Relaxed structures: R-3m RbNdS2(10-14) on Pm-3m SrTiO3(100)

2 cells of RbNdS2(10-14) on 5 of SrTiO3(100), with [20-2-1] along [012]; the film is strained by +4.0% and −3.5% in the plane and +0.3% along its normal. The learned potential PET-MAD placed the film on the substrate, for up to three pairs of terminations. DFT then relaxed up to 6 Å on each side of the interface, with the rest of the substrate held and the rest of the film rigid, and the same atoms of each slab alone.

The interface (12 Nd, 75 O, 12 Rb, 24 S, 25 Sr and 25 Ti atoms), relaxed in r2SCAN+rVV10:
173
Lattice="3.902 7.804 0 -7.804 3.902 0 0 0 50.4" pbc="T T F"
O -1.954 1.948 7.229
O -5.856 5.85 7.229
O -1.954 5.85 7.229
O 1.948 5.85 7.229
O -1.954 9.752 7.229
Sr -7.8 3.904 7.438
Sr -3.898 3.904 7.438
Sr 0.004 3.904 7.438
Sr -3.898 7.806 7.438
Sr 0.004 7.806 7.438
Ti -1.95 1.952 9.13
Ti -5.852 5.854 9.13
Ti -1.95 5.854 9.13
Ti 1.952 5.854 9.13
Ti -1.95 9.756 9.13
O -0.001 1.949 9.175
O -5.854 3.9 9.174
O -1.952 3.9 9.174
O 1.95 3.9 9.174
O -3.903 5.851 9.175
O -0.001 5.851 9.175
O -1.952 7.802 9.174
O 1.95 7.802 9.174
O -3.903 9.753 9.175
O -0.001 9.753 9.175
O -1.952 1.949 11.141
O -5.854 5.851 11.141
O -1.952 5.851 11.141
O 1.95 5.851 11.141
O -1.952 9.753 11.141
Sr -7.802 3.903 11.183
Sr -3.9 3.903 11.183
Sr 0.002 3.903 11.183
Sr -3.9 7.805 11.183
Sr 0.002 7.805 11.183
O -3.902 1.951 13.076
Ti -1.951 1.951 13.076
O 0 1.951 13.076
O -5.853 3.902 13.076
O -1.951 3.902 13.076
O 1.951 3.902 13.076
Ti -5.853 5.853 13.076
O -3.902 5.853 13.076
Ti -1.951 5.853 13.076
O 0 5.853 13.076
Ti 1.951 5.853 13.076
O -1.951 7.804 13.076
O 1.951 7.804 13.076
O -3.902 9.755 13.076
Ti -1.951 9.755 13.076
Sr 0 0 15.027
O -1.951 1.951 15.027
Sr -3.902 3.902 15.027
Sr 0 3.902 15.027
O -5.853 5.853 15.027
O -1.951 5.853 15.027
O 1.951 5.853 15.027
Sr -3.902 7.804 15.027
Sr 0 7.804 15.027
O -1.951 9.755 15.027
O -3.902 1.951 16.978
Ti -1.951 1.951 16.978
O 0 1.951 16.978
O -5.853 3.902 16.978
O -1.951 3.902 16.978
O 1.951 3.902 16.978
Ti -5.853 5.853 16.978
O -3.902 5.853 16.978
Ti -1.951 5.853 16.978
O 0 5.853 16.978
Ti 1.951 5.853 16.978
O -1.951 7.804 16.978
O 1.951 7.804 16.978
O -3.902 9.755 16.978
Ti -1.951 9.755 16.978
Sr 0 0 18.929
O -1.951 1.951 18.929
Sr -3.902 3.902 18.929
Sr 0 3.902 18.929
O -5.853 5.853 18.929
O -1.951 5.853 18.929
O 1.951 5.853 18.929
Sr -3.902 7.804 18.929
Sr 0 7.804 18.929
O -1.951 9.755 18.929
Ti -1.984 1.979 20.832
O -5.856 3.909 20.773
O -1.941 3.891 20.828
O 0.008 9.73 20.796
Ti -1.963 9.765 20.823
O 0.006 1.948 20.949
Ti -5.884 5.836 20.871
Ti 1.921 5.836 20.918
O -3.881 5.852 20.865
Ti -1.981 5.859 20.896
O 0.001 5.861 20.88
O -5.853 7.79 20.884
O 1.977 7.809 20.903
O -3.883 9.732 20.895
O -1.936 7.8 20.961
O -1.839 9.982 22.749
O -2.103 2.029 22.824
O -5.703 5.756 22.834
Sr 3.832 7.743 22.823
Sr 0.065 7.778 22.825
Sr -3.886 4 22.933
Sr -0.021 3.978 22.941
O -1.947 5.677 22.886
O 1.924 5.83 22.851
Sr -4.03 7.801 22.895
O -1.915 7.847 24.308
O -0.034 1.833 24.442
Ti -1.945 9.838 24.53
Ti -2.043 1.988 24.638
O -3.82 9.708 24.648
Ti -6.074 5.825 24.691
O -5.903 7.664 24.729
O -5.792 3.87 24.827
Ti -1.962 6.123 24.788
O 1.977 7.757 24.834
O 0.006 9.691 24.812
O 0.04 5.752 24.936
Ti 1.986 5.896 24.935
O -1.746 3.758 25.052
O -3.793 5.919 25.06
Nd -0.44 4.396 27.105
S -1.575 7.033 27.211
S 2.291 5.369 27.285
Nd -4.228 6.451 27.437
S 0.813 1.862 27.483
Rb 1.319 8.425 27.607
Rb -2.425 10.456 27.588
S -3.261 3.809 27.777
S -0.339 4.532 30.117
S -4.263 6.554 30.273
Nd 0.758 1.945 30.484
Nd -3.103 3.898 30.5
Rb 2.67 5.815 30.542
Rb -1.188 7.738 30.503
S -2.013 1.214 30.74
S -5.949 3.178 30.739
S 0.773 1.975 33.348
S -3.129 3.926 33.348
Nd -2.002 1.264 33.568
Nd -5.904 3.215 33.568
Rb -0.05 5.166 33.569
Rb -3.952 7.117 33.569
S 3.029 6.407 33.79
S -0.873 8.358 33.79
S -2.018 1.271 36.425
S -5.92 3.222 36.425
Rb 1.061 2.511 36.646
Rb -2.841 4.462 36.646
Nd 3.011 6.413 36.646
Nd -0.891 8.364 36.646
S 0.238 5.703 36.867
S -3.664 7.654 36.867
S 2.999 6.373 39.578
S -0.903 8.324 39.578
Rb -1.771 1.717 39.775
Rb -5.673 3.668 39.775
Nd 0.21 5.673 39.792
Nd -3.692 7.624 39.792
S 1.286 2.948 39.942
S -2.616 4.899 39.942
Nd 1.219 2.809 42.73
Nd -2.683 4.76 42.73
S 0.143 5.538 42.663
S -3.759 7.489 42.663
S -1.52 2.215 43.056
S -5.422 4.166 43.056
Rb 3.205 6.792 43.051
Rb -0.697 8.743 43.051

The strained slab of R-3m RbNdS2(10-14) alone (12 Nd, 12 Rb and 24 S atoms), relaxed in r2SCAN+rVV10:
48
Lattice="3.902 7.804 0 -7.804 3.902 0 0 0 30.24" pbc="T T F"
Rb 1.589 8.483 7.218
Rb -2.313 10.434 7.212
S 2.395 5.218 7.267
S -1.507 7.169 7.267
Nd -0.332 4.642 7.646
Nd -4.234 6.594 7.647
S 0.755 1.939 7.661
S -3.147 3.89 7.661
S -0.391 4.524 10.361
S -4.293 6.475 10.361
Nd 0.698 1.823 10.492
Nd -3.204 3.774 10.492
Rb 2.684 5.792 10.51
Rb -1.219 7.743 10.51
S -2.076 1.153 10.708
S -5.978 3.104 10.708
S 0.7 1.851 13.363
S -3.202 3.802 13.363
Nd -2.075 1.141 13.583
Nd -5.977 3.092 13.583
Rb -0.123 5.043 13.584
Rb -4.025 6.994 13.584
S 2.956 6.283 13.805
S -0.946 8.235 13.805
S -2.091 1.147 16.441
S -5.993 3.098 16.441
Rb 0.988 2.388 16.661
Rb -2.914 4.339 16.661
Nd 2.938 6.29 16.661
Nd -0.964 8.241 16.661
S 0.165 5.58 16.883
S -3.737 7.531 16.883
S 2.926 6.249 19.594
S -0.976 8.2 19.594
Rb -1.844 1.594 19.79
Rb -5.746 3.545 19.79
Nd 0.137 5.55 19.808
Nd -3.765 7.501 19.808
S 1.213 2.824 19.957
S -2.689 4.775 19.957
Nd 1.146 2.686 22.745
Nd -2.756 4.637 22.745
S 0.07 5.415 22.678
S -3.832 7.366 22.678
S -1.593 2.091 23.072
S -5.495 4.042 23.072
Rb 3.132 6.669 23.067
Rb -0.77 8.62 23.067

The interface (12 Nd, 75 O, 12 Rb, 24 S, 25 Sr and 25 Ti atoms), relaxed in r2SCAN+rVV10:
173
Lattice="3.902 7.804 0 -7.804 3.902 0 0 0 50.4" pbc="T T F"
O -3.856 1.979 7.201
O 0.046 1.979 7.201
O -5.815 3.936 7.195
O -1.913 3.936 7.195
O -3.856 5.881 7.201
O 0.046 5.881 7.201
O -5.815 7.838 7.195
O -1.913 7.838 7.195
O 1.989 7.838 7.195
O -3.856 9.783 7.201
Ti -2.012 1.905 7.288
Ti -5.914 5.807 7.288
Ti -2.012 5.807 7.288
Ti 1.89 5.807 7.288
Ti -2.012 9.709 7.288
Sr -3.937 3.886 9.029
Sr -0.035 3.886 9.029
Sr -3.937 7.788 9.029
Sr -0.035 7.788 9.029
Sr 3.867 7.788 9.029
O -1.932 1.957 9.129
O -5.834 5.859 9.129
O -1.932 5.859 9.129
O 1.97 5.859 9.129
O -1.932 9.761 9.129
Ti -1.994 1.948 11.097
O -3.88 1.952 11.079
O 0.022 1.952 11.079
O -5.825 3.902 11.08
O -1.923 3.902 11.08
Ti -5.896 5.85 11.097
Ti -1.994 5.85 11.097
Ti 1.908 5.85 11.097
O -3.88 5.854 11.079
O 0.022 5.854 11.079
O -5.825 7.804 11.08
O -1.923 7.804 11.08
O 1.979 7.804 11.08
O -3.88 9.755 11.079
Ti -1.994 9.752 11.097
Sr 0 0 13.019
O -1.951 1.951 13.019
Sr -3.902 3.902 13.019
Sr 0 3.902 13.019
O -5.853 5.853 13.019
O -1.951 5.853 13.019
O 1.951 5.853 13.019
Sr -3.902 7.804 13.019
Sr 0 7.804 13.019
O -1.951 9.755 13.019
O -3.902 1.951 14.97
Ti -1.951 1.951 14.97
O 0 1.951 14.97
O -5.853 3.902 14.97
O -1.951 3.902 14.97
O 1.951 3.902 14.97
Ti -5.853 5.853 14.97
O -3.902 5.853 14.97
Ti -1.951 5.853 14.97
O 0 5.853 14.97
Ti 1.951 5.853 14.97
O -1.951 7.804 14.97
O 1.951 7.804 14.97
O -3.902 9.755 14.97
Ti -1.951 9.755 14.97
Sr 0 0 16.921
O -1.951 1.951 16.921
Sr -3.902 3.902 16.921
Sr 0 3.902 16.921
O -5.853 5.853 16.921
O -1.951 5.853 16.921
O 1.951 5.853 16.921
Sr -3.902 7.804 16.921
Sr 0 7.804 16.921
O -1.951 9.755 16.921
O -3.902 1.951 18.872
Ti -1.951 1.951 18.872
O 0 1.951 18.872
O -5.853 3.902 18.872
O -1.951 3.902 18.872
O 1.951 3.902 18.872
Ti -5.853 5.853 18.872
O -3.902 5.853 18.872
Ti -1.951 5.853 18.872
O 0 5.853 18.872
Ti 1.951 5.853 18.872
O -1.951 7.804 18.872
O 1.951 7.804 18.872
O -3.902 9.755 18.872
Ti -1.951 9.755 18.872
Sr -0.016 0.01 20.789
Sr -3.885 3.936 20.778
Sr 0.004 3.906 20.782
O -5.892 5.824 20.782
O -1.933 5.847 20.791
O 1.976 5.876 20.778
Sr -3.922 7.789 20.777
Sr -0.003 7.76 20.784
O -1.968 1.961 20.874
O -1.931 9.763 20.866
O 1.937 3.904 22.636
O -3.863 5.836 22.615
O -0.032 5.86 22.675
O 1.93 7.788 22.734
Ti -1.97 1.897 22.829
O -5.846 3.909 22.781
Ti -1.956 5.839 22.847
Ti 1.892 5.837 22.804
Ti -5.805 5.859 22.804
O -3.894 9.77 22.828
Ti -1.955 9.794 22.763
O -0.009 1.92 22.882
O -1.925 3.85 22.898
O -1.966 7.858 22.854
O -0.014 9.759 22.896
Sr -3.914 7.915 24.526
Sr 0.074 3.769 24.556
Sr -3.858 3.958 24.577
O 1.779 5.739 24.639
O -5.575 6.023 24.605
Sr -0.098 7.757 24.597
Sr 3.863 7.775 24.554
O -1.976 5.894 24.692
O -1.992 1.635 24.922
O -2.014 10.006 25.009
S 0.74 1.63 27.218
Nd -2.006 10.55 27.35
Nd -1.962 1.22 27.368
S -3.2 3.69 27.44
S 3.033 6.126 27.59
S -0.806 8 27.615
Rb -0.03 4.964 27.662
Rb -4.024 6.71 27.661
S -1.972 1.004 30.272
S -1.976 10.696 30.269
Rb 1.093 2.197 30.52
Nd 3.063 6.176 30.478
Nd -0.832 8.109 30.521
Rb -2.838 4.167 30.618
S -3.641 7.394 30.748
S 0.264 5.436 30.756
S 3.067 6.192 33.363
S -0.835 8.143 33.363
Rb -1.658 1.58 33.584
Rb -5.56 3.531 33.584
Nd 0.291 5.482 33.583
Nd -3.61 7.433 33.583
S -2.481 4.772 33.805
S -6.383 6.723 33.805
S 0.276 5.488 36.44
S -3.626 7.439 36.44
Nd 1.403 2.827 36.66
Nd -2.499 4.778 36.66
Rb 3.355 6.729 36.661
Rb -0.547 8.68 36.661
S -1.37 2.117 36.882
S -5.272 4.068 36.882
S 1.391 2.786 39.593
S -2.511 4.737 39.593
Nd -1.398 2.087 39.807
Nd -5.3 4.038 39.807
Rb 0.523 5.935 39.79
Rb -3.379 7.886 39.79
S 3.58 7.165 39.957
S -0.322 9.116 39.957
S -1.465 1.952 42.678
S -5.367 3.903 42.678
Nd 3.513 7.027 42.745
Nd -0.389 8.978 42.745
Rb 1.597 3.206 43.066
Rb -2.305 5.157 43.066
S 0.774 6.432 43.071
S -3.128 8.383 43.071
